Relaxed surfaces of ScCuS2 (P3m1)

Miller indices refer to the conventional cell with roughly a = 3.7 Å, c = 6.0 Å. A slab's termination, or an adsorbate's site, needn't be the most stable one. Unless it was free, the lattice is the bulk crystal's, which may come from another functional.

A (01-11) slab (6 Cu, 12 S and 6 Sc atoms), relaxed in r2SCAN+rVV10 with the first 8 atoms held:
24
Lattice="3.7207 0 0 -1.8603 6.7877 0 0 0 30.1484" pbc="T T F"
Cu 1.86 6.718 13.122
S 1.86 1.168 13.675
Sc 0 3.042 13.885
S 1.86 4.737 14.19
Cu 1.86 1.46 15.958
S 0 2.698 16.511
Sc 1.86 4.571 16.721
S 0 6.267 17.026
S 0 5.047 7.811
Cu 1.86 3.867 8.252
Sc 1.86 6.753 8.43
S 1.86 1.68 8.469
Cu 0 5.08 10.129
S 1.86 6.365 10.86
Sc 1.86 1.506 11.101
S 0 3.187 11.321
Cu 0 3.02 18.8
S 1.86 4.219 19.342
Sc 0 6.061 19.621
S 0 0.992 19.74
Cu 1.86 4.531 21.745
Sc 0 0.995 22.22
S 0 5.848 22.167
S 1.86 2.516 22.749

A (11-20) slab (7 Cu, 14 S and 7 Sc atoms), relaxed in r2SCAN+rVV10:
28
Lattice="5.9742 0 0 0 6.4444 0 0 0 26.0621" pbc="T T F"
S 1.284 4.483 7.307
S 4.554 2.082 7.362
Sc 5.953 0.053 7.745
Cu 3.3 3.832 7.951
Sc 0.031 3.289 9.142
Cu 3.627 1.148 9.22
S 4.379 5.37 9.295
S 1.384 1.131 9.386
Sc 5.956 0.018 11.231
S 4.441 2.164 11.159
S 1.318 4.317 11.154
Cu 3.566 4.292 11.185
S 1.357 1.097 13.031
Cu 3.609 1.117 13.031
Sc 5.963 3.238 13.031
S 4.395 5.387 13.031
Sc 5.956 0.018 14.831
S 4.441 2.164 14.903
S 1.318 4.317 14.908
Cu 3.566 4.292 14.877
S 1.384 1.131 16.676
Cu 3.627 1.148 16.843
S 4.379 5.37 16.768
Sc 0.031 3.289 16.92
Cu 3.3 3.832 18.111
Sc 5.953 0.053 18.317
S 4.554 2.082 18.7
S 1.284 4.483 18.755

A (01-12) slab (7 Cu, 14 S and 7 Sc atoms), relaxed in r2SCAN+rVV10 with the first 12 atoms held:
28
Lattice="3.7207 0 0 0 8.7876 0 0 0 28.7072" pbc="T T F"
S 1.86 6.416 11.831
Sc 0 4.712 12.089
Cu 0 1.521 12.371
S 1.86 2.872 12.495
S 0 8.779 14.022
Sc 1.86 7.075 14.28
Cu 1.86 3.885 14.562
S 0 5.235 14.685
S 1.86 2.354 16.212
Sc 0 0.651 16.47
Cu 0 6.248 16.753
S 1.86 7.598 16.876
S 1.86 1.703 7.438
Sc 0 0.08 7.89
S 1.86 7.021 7.89
Cu 0 6.01 8.587
S 0 4.076 9.631
Sc 1.86 2.377 9.838
Cu 1.86 7.806 10.061
S 0 0.496 10.335
S 0 4.684 18.338
Sc 1.86 2.973 18.657
Cu 1.86 8.508 19.018
S 0 1.131 19.096
Sc 0 5.501 20.668
Cu 0 2.512 20.848
S 1.86 7.099 20.77
S 1.86 3.63 21.323

A (01-13) slab (7 Cu, 14 S and 7 Sc atoms), relaxed in r2SCAN+rVV10 with the first 9 atoms held:
28
Lattice="3.7207 0 0 -1.8603 11.3638 0 0 0 26.5375" pbc="T T F"
Sc 0 5.471 11.419
S 1.86 3.743 12.172
Cu 0 2.395 12.312
S 0 9.834 12.532
Sc 1.86 8.212 13.113
S 0 6.484 13.866
Cu 1.86 5.136 14.005
S 0 1.212 14.226
Sc 0 10.953 14.807
S 1.86 1.611 7.428
Sc 0 0.125 8.205
S 0 9.666 8.578
S 0 4.437 9.165
Cu 1.86 8.807 9.45
Sc 1.86 2.844 9.594
S 0 1.011 10.516
Cu 0 10.892 10.534
S 1.86 7.127 10.87
S 1.86 9.214 15.609
Cu 0 7.786 15.77
S 1.86 3.951 15.885
Sc 0 2.376 16.48
Cu 1.86 10.823 17.105
S 1.86 0.606 17.456
S 0 6.844 17.814
Sc 1.86 5.26 18
Cu 1.86 2.397 18.758
S 0 3.564 19.014
